Relaxed structures from a DFT study of the reaction SiH2* → SiH* + H* (decomposition of an adsorbed fragment; the group's H moves to a surface Ge atom that is bonded to its site) bridging neighbouring atoms of two dimers in one row (Ge and Ge) on otherwise clean Ge(001)-2×1, strained by −1.5% in its plane

They can include metastable forms and reference structures, such as a clean host or a free molecule. Learned potentials proposed many of the starting structures, and made any amorphous part.

A slab (Ge112H34Si), relaxed in r2SCAN+rVV10 with the first 64 atoms held:
147
Lattice="15.761 0 0 0 15.761 0 0 0 25" pbc="T T F"
H 1.97 0.81 6
H 5.91 0.81 6
H 9.851 0.81 6
H 13.791 0.81 6
H 1.97 3.13 6
H 5.91 3.13 6
H 9.851 3.13 6
H 13.791 3.13 6
H 1.97 4.751 6
H 5.91 4.751 6
H 9.851 4.751 6
H 13.791 4.751 6
H 1.97 7.07 6
H 5.91 7.07 6
H 9.851 7.07 6
H 13.791 7.07 6
H 1.97 8.691 6
H 5.91 8.691 6
H 9.851 8.691 6
H 13.791 8.691 6
H 1.97 11.01 6
H 5.91 11.01 6
H 9.851 11.01 6
H 13.791 11.01 6
H 1.97 12.631 6
H 5.91 12.631 6
H 9.851 12.631 6
H 13.791 12.631 6
H 1.97 14.951 6
H 5.91 14.951 6
H 9.851 14.951 6
H 13.791 14.951 6
Ge 1.97 1.97 7.013
Ge 5.91 1.97 7.013
Ge 9.851 1.97 7.013
Ge 13.791 1.97 7.013
Ge 1.97 5.91 7.013
Ge 5.91 5.91 7.013
Ge 9.851 5.91 7.013
Ge 13.791 5.91 7.013
Ge 1.97 9.851 7.013
Ge 5.91 9.851 7.013
Ge 9.851 9.851 7.013
Ge 13.791 9.851 7.013
Ge 1.97 13.791 7.013
Ge 5.91 13.791 7.013
Ge 9.851 13.791 7.013
Ge 13.791 13.791 7.013
Ge 0 1.97 8.442
Ge 3.94 1.97 8.442
Ge 7.88 1.97 8.442
Ge 11.821 1.97 8.442
Ge 0 5.91 8.442
Ge 3.94 5.91 8.442
Ge 7.88 5.91 8.442
Ge 11.821 5.91 8.442
Ge 0 9.851 8.442
Ge 3.94 9.851 8.442
Ge 7.88 9.851 8.442
Ge 11.821 9.851 8.442
Ge 0 13.791 8.442
Ge 3.94 13.791 8.442
Ge 7.88 13.791 8.442
Ge 11.821 13.791 8.442
Ge 3.962 -0.001 9.873
Ge 7.827 -0.001 9.874
Ge 15.705 0.001 9.866
Ge 3.999 3.943 9.873
Ge 7.873 3.94 9.872
Ge 11.862 3.945 9.884
Ge 15.733 3.942 9.871
Ge 3.941 7.874 9.857
Ge 7.835 7.881 9.86
Ge 11.849 7.871 9.862
Ge 15.701 7.879 9.866
Ge 3.986 11.828 9.855
Ge 7.87 11.82 9.863
Ge 11.881 11.826 9.861
Ge 15.745 11.822 9.864
Ge 11.831 15.756 9.869
Ge 1.946 0.004 11.21
Ge 1.989 3.943 11.206
Ge 9.836 7.834 11.198
Ge 1.941 7.88 11.212
Ge 1.994 11.825 11.208
Ge 9.881 11.82 11.207
Ge 9.825 15.739 11.227
Ge 9.861 3.954 11.252
Ge 5.879 7.865 11.343
Ge 5.893 0.003 11.397
Ge 13.764 0.01 11.375
Ge 5.948 3.94 11.387
Ge 13.806 3.956 11.396
Ge 13.776 7.867 11.386
Ge 5.924 11.847 11.35
Ge 13.817 11.816 11.377
Ge 10.041 9.816 12.539
Ge 1.969 1.975 12.615
Ge 9.854 1.953 12.623
Ge 1.956 5.909 12.619
Ge 1.996 9.855 12.614
Ge 1.963 13.794 12.615
Ge 9.809 13.767 12.637
Ge 9.863 5.921 12.681
Ge 13.818 9.849 12.844
Ge 5.856 9.85 12.76
Ge 13.804 13.795 12.833
Ge 5.916 1.978 12.871
Ge 13.788 1.974 12.856
Ge 5.894 5.925 12.855
Ge 13.739 5.912 12.891
Ge 5.909 13.787 12.873
Ge 8.02 9.882 13.87
Ge 0.077 1.845 14.214
Ge 7.974 1.857 14.224
Ge 3.86 2.112 14.218
Ge 11.747 2.126 14.231
Ge 3.852 5.776 14.215
Ge 0.056 6.051 14.212
Ge 0.099 9.72 14.204
Ge 11.796 9.69 14.218
Ge 3.885 9.987 14.226
Ge 3.855 13.662 14.213
Ge 11.745 13.759 14.17
Ge 0.074 13.928 14.221
Ge 7.915 6.002 14.284
Ge 11.699 5.96 14.278
Ge 7.956 13.913 14.256
Ge 2.955 0.007 15.017
Ge 0.972 3.953 15.019
Ge 2.963 7.882 15.017
Ge 0.986 11.823 15.019
Ge 10.8 0.049 15.055
Ge 8.94 3.938 15.075
Ge 8.893 8.002 15.38
Ge 11.136 11.733 15.386
Ge 8.648 11.792 15.36
Ge 11.307 4.005 15.828
Ge 0.578 0.009 15.856
Ge 8.427 0.012 15.884
Ge 3.353 3.944 15.862
Ge 0.584 7.886 15.852
Ge 11.394 7.874 15.872
Ge 3.372 11.83 15.861
H 6.249 9.83 16.298
Si 7.75 9.839 16.427
H 11.61 11.796 16.848
